Relaxed structures: amorphous Ge22Se64Te14

A learned potential made each cell by melting and quenching, and DFT then relaxed it at 0 K.

A cell of the glass, with its volume free (Ge22Se64Te14), relaxed in r2SCAN+rVV10:
100
Lattice="14.7203 0 0 0 14.7203 0 0 0 14.7203" pbc="T T T"
Se 0.504 4.951 0.146
Se 3.319 10.614 0.315
Ge 1.628 12.459 0.292
Se 12.975 7.804 0.364
Ge 5.879 6.194 0.473
Te 7.187 9.679 0.502
Se 11.535 14.484 0.52
Te 2.378 3.025 0.668
Se 6.735 2.542 0.769
Te 10.143 2.657 0.763
Se 12.537 3.808 0.816
Se 14.333 11.374 0.931
Te 4.24 0.579 1.132
Te 9.247 13.726 1.289
Se 3.834 6.403 1.712
Se 1.993 14.152 1.812
Se 7.691 6.128 1.964
Ge 7.217 3.937 2.712
Ge 12.808 8.144 2.713
Te 4.053 8.631 2.951
Se 11.579 10.171 3.055
Te 1.938 2.949 3.369
Se 0.281 8.453 3.524
Te 14.069 1.938 3.568
Se 0.82 6.106 3.638
Te 9.422 3.157 3.846
Se 6.549 11.201 3.802
Se 11.67 6.401 3.86
Se 0.592 11.925 3.96
Se 5.372 3.64 4.177
Te 4.436 14.441 4.202
Se 6.298 1.412 4.44
Ge 13.016 11.34 4.529
Se 11.833 13.413 4.508
Se 8.627 8.134 4.897
Se 8.003 12.736 4.851
Ge 13.629 5.617 4.973
Se 4.781 8.114 5.322
Ge 6.743 9.485 5.464
Se 13.524 3.322 5.612
Se 1.865 11.059 5.723
Te 8.39 3.393 6.428
Se 13.06 10.373 6.681
Se 4.512 13.629 6.722
Ge 12.181 13.835 6.821
Ge 6.704 12.79 6.852
Ge 8.857 7.117 7.021
Se 13.587 6.658 7.144
Se 10.093 5.106 7.168
Se 11.022 1.115 7.323
Ge 0.243 11.646 7.344
Se 14.504 13.986 7.336
Se 6.729 10.512 7.621
Se 2.561 8.104 7.747
Se 6.716 6.884 8.044
Se 10.207 8.762 8.019
Te 1.13 6.012 8.067
Se 10.991 12.358 8.261
Se 3.655 3.395 8.54
Se 7.476 14.395 8.452
Ge 9.819 14.369 8.812
Se 14.327 2.815 9.058
Se 0.654 11.228 9.618
Se 7.421 3.311 9.656
Ge 1.955 9.213 9.754
Ge 1.839 2.567 9.856
Ge 7.347 5.662 9.965
Se 2.118 0.232 10.199
Se 4.515 0.23 10.224
Ge 9.939 8.288 10.29
Ge 5.167 3.496 10.394
Te 13.659 0.837 10.529
Se 9.195 11.596 10.823
Se 9.478 6.053 10.918
Se 3.912 9.935 10.994
Se 10.159 0.565 11.059
Se 12.063 8.984 11.058
Se 5.277 5.783 11.19
Se 0.901 7.631 11.159
Se 8.22 9.54 11.36
Se 1.988 3.91 11.824
Se 4.877 1.731 11.99
Se 13.011 5.477 11.956
Ge 11.214 10.983 12.001
Se 12.988 12.55 12.086
Se 8.132 0.405 12.264
Ge 2.474 10.57 12.731
Se 1.912 12.899 12.718
Ge 14.581 3.917 12.849
Se 0.486 9.261 12.834
Se 13.458 1.801 12.971
Se 9.714 3.719 13.199
Se 6.332 7.887 13.57
Se 8.434 13.155 13.621
Ge 11.54 5.1 13.791
Se 6.023 4.175 13.884
Se 10.797 10.698 14.315
Ge 12.484 12.373 14.442
Se 10.765 7.227 14.549
Te 5.824 11.909 14.492

A cell of the glass, with its volume free (Ge22Se64Te14), relaxed in r2SCAN+rVV10:
100
Lattice="14.6703 0 0 0 14.6703 0 0 0 14.6703" pbc="T T T"
Te 2.44 2.541 0.009
Ge 8.413 7.332 0.449
Te 14.094 14.522 0.58
Se 8.641 4.991 0.822
Te 11.01 9.975 0.822
Te 6.148 4.563 0.92
Se 13.824 7.879 0.888
Se 3.084 6.625 1.08
Se 7.686 12.135 1.14
Se 0.677 3.867 1.28
Ge 5.793 13.544 1.468
Ge 8.771 14.201 1.564
Se 11.661 2.807 1.849
Se 1.501 13.618 1.774
Ge 13.904 2.054 1.975
Te 12.404 5.314 2.079
Se 6.881 0.829 2.235
Se 7.827 8.58 2.405
Se 10.789 13.791 2.738
Se 13.304 10.899 2.911
Se 3.654 1.979 3.235
Se 4.411 12.682 3.227
Ge 2.816 7.457 3.301
Se 1.955 9.664 3.472
Se 5.17 7.28 3.623
Se 9.888 8.703 3.579
Ge 0.535 13.961 3.916
Se 8.836 2.886 4.038
Se 12.867 8.9 4.144
Se 14.44 1.5 4.228
Se 6.902 4.209 4.423
Ge 3.944 14.647 4.473
Se 1.193 6.321 4.638
Se 13.398 12.567 4.585
Te 11.594 5.908 4.7
Ge 0.433 8.552 4.941
Ge 4.977 2.898 5.018
Ge 10.166 13.453 5.042
Se 6.8 10.524 5.201
Se 7.912 13.973 5.53
Ge 9.053 9.838 5.552
Ge 5.855 8.355 5.65
Se 2.103 13.865 5.732
Ge 8.953 1.409 5.936
Se 11.193 0.655 6.123
Te 13.195 4.158 6.138
Se 5.311 0.872 6.214
Se 3.596 4.383 6.233
Se 10.709 11.423 6.173
Se 7.637 6.876 6.327
Te 3.25 10.882 6.605
Se 3.988 8.47 7.106
Se 0.4 9.319 7.208
Se 9.033 8.404 7.441
Se 7.976 2.788 7.632
Se 13.317 7.777 7.607
Se 14.326 13.293 7.846
Se 11.571 3.779 8.028
Te 4.98 4.81 8.366
Se 0.566 1.993 8.883
Se 14.496 6.294 9.091
Ge 3.366 11.515 9.162
Te 7.19 1.067 9.287
Se 3.321 13.904 9.429
Ge 0.993 14.383 9.494
Ge 12.441 5.283 9.718
Ge 12.917 12.895 9.733
Se 10.897 14.104 9.703
Te 4.422 2.699 9.985
Se 12.553 10.553 10.033
Se 10.997 7.131 10.187
Se 5.377 10.719 10.173
Se 7.195 6.624 10.374
Se 1.772 10.344 10.497
Se 10.235 10.463 10.471
Te 1.648 3.497 10.643
Se 8.664 1.983 11.177
Te 9.343 5.503 11.27
Ge 10.114 12.627 11.403
Se 14.435 13.69 11.399
Se 3.743 7.276 11.515
Ge 3.771 9.666 11.584
Se 12.58 4.012 11.69
Se 7.789 12.892 11.808
Ge 5.884 6.662 12.373
Se 1.149 1.83 12.666
Se 0.86 6.211 12.69
Ge 7.935 0.382 12.776
Se 5.749 4.392 13.092
Se 5.679 1.021 13.281
Se 11.579 12.916 13.296
Te 13.029 6.041 13.418
Se 12.577 10.83 13.7
Se 10.288 8.027 13.895
Se 3.753 10.378 13.864
Se 4.658 13.709 14
Se 6.43 8.181 14.078
Se 1.486 9.918 14.166
Se 9.628 0.809 14.367
Ge 1.237 7.571 14.616

A cell of the glass, with its volume free (Ge22Se64Te14), relaxed in r2SCAN+rVV10:
100
Lattice="14.6371 0 0 0 14.6371 0 0 0 14.6371" pbc="T T T"
Se 14.268 7.456 0.047
Se 14.015 5.102 0.094
Se 5.236 11.1 0.059
Ge 5.095 2.878 0.232
Se 1.726 12.798 0.21
Ge 2.876 10.69 0.284
Se 5.452 0.631 0.774
Se 7.565 7.157 0.824
Te 10.91 4.58 1.152
Ge 7.224 4.832 1.228
Ge 10.171 14.325 1.227
Ge 1.692 7.4 1.301
Se 12.548 14.253 1.25
Ge 12.806 11.929 1.686
Se 5.145 4.231 2.202
Te 11.317 7.234 2.207
Se 2.436 9.443 2.268
Se 10.827 10.91 2.518
Se 8.935 3.867 2.553
Se 4.441 12.88 2.992
Ge 4.52 0.763 3.077
Se 1.038 5.992 3.093
Ge 7.678 7.76 3.107
Se 7.399 10.129 3.232
Se 14.56 11.878 3.277
Se 9.161 14.329 3.34
Te 12.825 2.493 3.744
Se 14.21 9.71 4.029
Se 5.644 6.969 4.087
Se 9.755 7.1 4.144
Se 1.82 1.152 4.257
Te 10.744 12.566 4.441
Se 6.514 1.361 4.492
Te 3.053 3.412 4.795
Se 12.721 4.83 4.758
Te 2.243 6.989 5.201
Se 14.288 1.149 5.336
Ge 4.238 12.512 5.298
Ge 7.062 10.042 5.56
Se 2.859 10.59 5.571
Te 12.647 10.091 6.026
Te 5.283 2.742 6.237
Se 9.507 3.087 6.219
Se 6.059 7.921 6.203
Se 6.389 12.163 6.336
Se 3.33 14.368 6.516
Se 9.188 9.879 6.627
Ge 11.43 4.366 6.675
Te 1.383 5.065 6.906
Te 14.079 12.149 7.19
Se 10.765 13.08 7.776
Se 10.808 6.342 7.869
Te 1.796 11 7.856
Se 7.774 0.386 8.142
Se 11.731 0.547 8.12
Ge 9.665 1.816 8.21
Se 12.86 3.446 8.392
Se 0.013 6.935 8.353
Se 4.524 13.765 8.56
Te 4.917 9.817 8.71
Ge 8.893 9.644 8.968
Se 2.069 2.287 9.125
Ge 12.771 5.744 9.08
Se 3.113 8.036 9.114
Se 0.498 0.553 9.224
Se 11.246 9.236 9.288
Se 4.268 6 9.392
Ge 3.877 0.964 9.899
Se 7.565 7.847 9.872
Se 8.178 11.644 10.038
Ge 10.406 12.487 10.091
Ge 7.385 1.445 10.224
Se 5.406 2.732 10.29
Se 9.189 2.979 10.272
Se 4.852 11.1 10.887
Se 11.646 10.697 11.068
Se 14.588 12.412 11.212
Se 1.41 5.704 11.379
Se 12.301 6.063 11.407
Se 10.867 14.407 11.374
Ge 1 14.524 11.444
Se 5.099 5.949 11.582
Se 3.317 14.472 11.931
Se 13.203 2.608 11.985
Te 8.854 7.503 12.037
Se 6.987 14.511 11.984
Ge 14.089 4.799 12.36
Te 5.636 9.447 12.775
Ge 3.168 5.309 12.918
Se 1.898 9.656 13.037
Ge 9.126 14.345 12.972
Se 8.188 9.684 13.135
Se 14.63 1.208 13.183
Ge 0.404 11.511 13.344
Se 3.05 3.08 13.666
Se 6.906 3.928 13.686
Se 13.047 10.647 14.305
Se 9.568 1.506 14.462
Se 9.23 12.562 14.521
Se 3.617 6.931 14.616

A cell of the glass, with its volume free (Ge22Se64Te14), relaxed in r2SCAN+rVV10:
100
Lattice="14.6435 0 0 0 14.6435 0 0 0 14.6435" pbc="T T T"
Se 12.701 1.547 0.194
Se 3.918 13.748 0.208
Ge 2.283 6.431 0.332
Se 12.576 13.83 0.632
Se 4.281 10.52 0.72
Te 0.631 10.66 0.678
Se 6.522 11.244 0.9
Te 3.95 1.47 1.038
Ge 14.372 4.844 1.084
Ge 10.293 14.172 1.12
Se 0.321 7.097 1.525
Se 4.314 6.583 1.59
Se 7.466 3.384 1.71
Se 9.48 12.038 1.763
Se 13.085 10.343 1.987
Se 8.509 7.341 2.201
Se 14.006 3.308 2.846
Se 10.445 1.051 2.947
Se 6.698 14.58 2.977
Ge 8.219 5.155 3.12
Ge 8.197 1.76 3.296
Ge 8.182 12.825 3.603
Se 10.429 4.496 3.846
Se 14.192 13.447 3.771
Se 9.928 8.083 3.923
Te 2.468 1.014 4.043
Se 1.657 10.217 3.972
Ge 14.104 11.071 3.996
Se 6.935 10.903 4.252
Se 2.262 5.522 4.386
Ge 0.1 4.587 4.677
Se 6.547 5.31 4.887
Se 13.242 6.406 5.021
Se 6.287 7.632 5.114
Se 4.383 1.843 5.408
Se 9.475 13.165 5.549
Se 7.877 2.408 5.586
Se 12.678 10.283 5.748
Te 1.112 13.895 5.845
Ge 8.543 7.841 5.866
Se 12.63 2.003 6.01
Ge 9.632 4.056 6.011
Te 2.653 11.607 5.956
Ge 8.036 11.403 6.306
Se 0.08 2.999 6.469
Se 2.278 6.673 6.46
Se 3.448 3.521 6.82
Ge 14.587 7.148 6.801
Se 14.315 9.497 7.229
Se 9.169 6.017 7.31
Se 9.197 9.611 7.326
Se 11.146 2.988 7.528
Se 6.182 12.1 7.614
Se 3.268 13.921 7.933
Se 11.441 13.108 8.112
Se 13.995 5.814 8.724
Se 14.494 0.863 8.979
Te 4.21 2.503 9.123
Te 3.079 10.243 9.187
Se 1.722 8.096 9.375
Ge 13.139 13.689 9.649
Ge 1.62 14.006 9.589
Se 8.165 0.168 9.66
Se 5.346 6.565 9.725
Ge 7.072 12.67 9.734
Se 0.234 12.054 9.75
Se 8.117 3.835 9.854
Se 12.076 8.989 9.885
Ge 10.083 13.426 10.037
Ge 14.062 7.674 10.189
Se 8.52 7.901 10.381
Te 3.678 4.792 10.496
Se 8.93 11.402 10.531
Ge 7.354 5.874 10.815
Se 11.065 5.302 11.121
Te 5.071 10.032 11.169
Se 13.76 3.126 11.255
Ge 10.695 7.626 11.317
Se 5.241 12.569 11.257
Se 2.497 0.214 11.64
Se 11.769 14.09 11.562
Te 5.871 1.302 12.135
Ge 7.825 3.03 12.102
Ge 13.033 5.06 12.414
Se 14.298 7.072 12.469
Te 13.993 10.83 12.81
Te 14.57 1.403 12.995
Se 9.827 2.164 13.092
Se 7.204 5.132 13.065
Se 2.905 7.825 13.147
Se 4.254 2.749 13.438
Te 11.326 10.714 13.385
Se 7.346 10.432 13.513
Se 10.783 8.254 13.626
Te 1.66 13.251 13.655
Se 8.936 0.096 13.88
Se 6.975 8.129 13.892
Se 1.581 4.25 14.343
Se 12.281 4.655 14.634
Ge 4.708 8.292 14.631

A cell of the glass, with its volume free (Ge22Se64Te14), relaxed in r2SCAN+rVV10:
100
Lattice="14.7194 0 0 0 14.7194 0 0 0 14.7194" pbc="T T T"
Se 2.521 10.853 0.143
Ge 14.116 13.407 0.088
Ge 5.33 8.28 0.186
Te 11.993 6.998 0.523
Se 12.732 0.486 0.821
Se 6.914 6.623 0.788
Se 1.217 2.8 1.465
Se 8.425 10.975 1.734
Se 4.961 12.801 1.725
Ge 7.33 13.071 1.726
Se 1.117 13.595 1.684
Ge 14.635 0.906 2.159
Se 4.009 4.771 2.182
Se 4.401 8.741 2.319
Se 0.356 6.351 2.537
Se 10.568 2.751 2.589
Ge 5.415 6.626 2.657
Te 6.59 1.752 2.777
Se 9.243 4.674 2.807
Te 10.845 6.659 2.952
Se 0.902 10.194 3.321
Se 11.883 10.83 3.254
Se 4.249 1.036 3.485
Ge 2.248 5.386 3.634
Se 7.837 14.423 3.63
Te 9.416 11 4.117
Ge 0.656 8.016 4.2
Se 14.061 1.126 4.499
Se 12.001 0.006 4.697
Se 7.721 8.198 4.713
Se 1.591 3.383 4.779
Se 6.358 6.21 4.753
Se 5.639 11.199 4.802
Ge 10.881 2.108 4.869
Se 2.459 13.303 4.898
Se 2.654 7.154 5.196
Se 3.624 2.388 5.35
Ge 12.674 10.344 5.433
Ge 1.303 11.311 5.398
Se 13.481 8.104 5.666
Se 8.844 2.115 6.099
Ge 4.395 12.694 6.136
Se 12.147 3.595 6.254
Se 13.986 12.096 6.324
Te 6.87 9.728 6.554
Se 5.516 0.006 6.707
Se 8.953 5.727 6.736
Se 10.753 10.165 6.839
Se 2.537 9.969 6.925
Ge 10.049 3.708 7.404
Se 8.867 13.449 7.518
Se 0.378 1.333 8.017
Se 3.57 11.745 8.163
Te 10.954 12.321 8.256
Se 3.541 3.158 8.413
Se 9.117 7.307 8.448
Se 7.237 12.152 8.711
Te 12.554 7.409 8.849
Te 3.971 7.01 9.002
Se 0.346 7.574 9.212
Te 5.559 14.05 9.16
Te 13.079 0.888 9.452
Se 6.79 4.381 9.462
Ge 1.711 2.35 9.715
Se 9.921 3.28 9.708
Ge 4.47 4.658 9.965
Te 12.551 3.565 10.115
Ge 7.521 6.531 10.099
Se 5.752 8.083 10.448
Se 13.127 10.599 10.5
Se 9.487 9.814 10.587
Se 0.585 3.981 10.919
Ge 0.304 9.226 10.903
Se 2.709 0.716 11.127
Se 2.445 10.24 11.055
Se 12.106 6.728 11.28
Se 6.764 1.495 11.571
Se 11.08 13.303 11.764
Ge 10.226 8.052 12.017
Se 4.158 4.3 12.3
Se 8.468 6.488 12.284
Te 9.206 11.67 12.334
Ge 13.05 12.061 12.358
Se 4.695 13.059 12.402
Se 0.083 13.628 12.542
Se 12.003 3.481 12.722
Ge 2.983 2.282 12.894
Se 0.172 8.268 13.075
Te 7.709 3.204 13.217
Ge 2.342 9.182 13.196
Ge 5.853 0.199 13.339
Te 10.157 1.963 13.437
Se 3.668 7.285 13.553
Se 6.276 10.101 13.706
Se 0.863 2.938 13.831
Se 10.65 8.938 14.178
Ge 4.668 11.707 14.363
Se 7.884 14.2 14.413
Se 12.908 11.363 14.628
Se 4.275 1.379 14.685

A cell of the glass, with its volume free (Ge22Se64Te14), relaxed in r2SCAN+rVV10:
100
Lattice="14.7641 0 0 0 14.7641 0 0 0 14.7641" pbc="T T T"
Ge 7.941 9.024 0.196
Ge 8.718 14.397 0.218
Se 3.902 8.763 0.276
Se 5.815 3.7 0.372
Se 10.276 8.77 0.432
Se 6.355 14.654 0.361
Ge 0.551 4.383 0.576
Se 9.339 1.755 1.078
Te 1.785 10.083 1.072
Se 1.734 14.448 1.113
Se 13.306 5.387 1.309
Ge 6.784 5.681 1.281
Ge 6.992 1.915 1.444
Se 9.805 12.678 1.466
Se 9.075 5.366 1.908
Te 13.902 7.83 1.918
Te 13.63 11.509 1.851
Te 14.151 14.207 2.063
Se 2.136 3.693 2.243
Ge 5.111 8.787 2.323
Se 7.286 9.734 2.357
Se 5.305 6.458 3.005
Se 1.97 9.118 3.446
Se 0.845 2.22 3.506
Se 6.329 2.224 3.709
Ge 9.09 13.01 3.713
Te 11.878 7.9 3.795
Se 4.059 10.104 3.982
Se 6.732 13.02 4.061
Se 10.261 11.044 4.427
Se 9.632 0.263 4.848
Se 7.983 7.016 4.792
Te 0.874 6.02 4.905
Ge 7.265 0.393 4.961
Se 12.378 4.007 5.205
Ge 14.745 3.638 5.262
Se 3.405 0.274 5.416
Ge 13.126 6.287 5.43
Se 14.119 10.701 5.399
Se 4.428 7.158 6.109
Se 9.883 7.342 6.2
Te 8.88 3.476 6.348
Te 1.629 11.449 6.412
Te 1.182 14.211 6.415
Ge 6.585 6.196 6.552
Se 6.434 3.837 6.799
Se 10.332 11.243 6.753
Se 12.832 14.016 7.008
Ge 12.701 11.631 7.077
Se 6.779 0.656 7.288
Se 0.13 2.324 7.303
Se 3.142 4.577 7.513
Ge 4.513 14.727 7.458
Se 12.771 7.027 7.685
Se 4.758 12.319 7.812
Te 8.775 8.863 7.91
Te 0.176 8.325 7.984
Se 4.015 8.111 8.201
Ge 2.06 2.823 8.666
Se 7.408 6.802 8.678
Se 9.777 3.617 8.852
Se 13.395 10.824 9.201
Se 9.569 14.346 9.185
Ge 11.939 14.327 9.186
Ge 3.031 6.193 9.273
Se 3.455 0.999 9.364
Se 12.596 1.784 9.729
Se 1.655 12.251 9.926
Ge 3.989 12.076 10.031
Se 0.95 7.052 10.072
Te 7.873 4.024 10.342
Se 0.825 3.371 10.643
Se 6.569 9.493 10.556
Se 12.646 12.633 10.69
Se 12.633 8.094 10.968
Se 4.295 9.921 10.982
Se 4.248 5.27 11.149
Ge 9.419 0.664 11.295
Se 7.286 1.663 11.327
Te 10.665 9.699 11.378
Se 4.874 13.655 11.582
Se 9.22 7.633 11.735
Se 7.766 11.189 11.692
Se 11.414 1.923 11.757
Ge 2.493 4.019 12.205
Ge 1.352 12.755 12.215
Se 14.74 14.656 12.315
Te 0.178 10.528 12.856
Se 9.613 13.659 12.914
Se 12.803 6.882 13.013
Se 3.288 2.033 13.276
Se 3.49 12.93 13.335
Ge 10.501 6.989 13.632
Se 1.788 5.674 13.771
Se 7.059 10.981 13.904
Ge 1.203 1.049 13.958
Se 6.689 7.148 14.168
Se 12.933 11.33 14.157
Se 14.19 2.574 14.341
Se 9.802 4.86 14.492
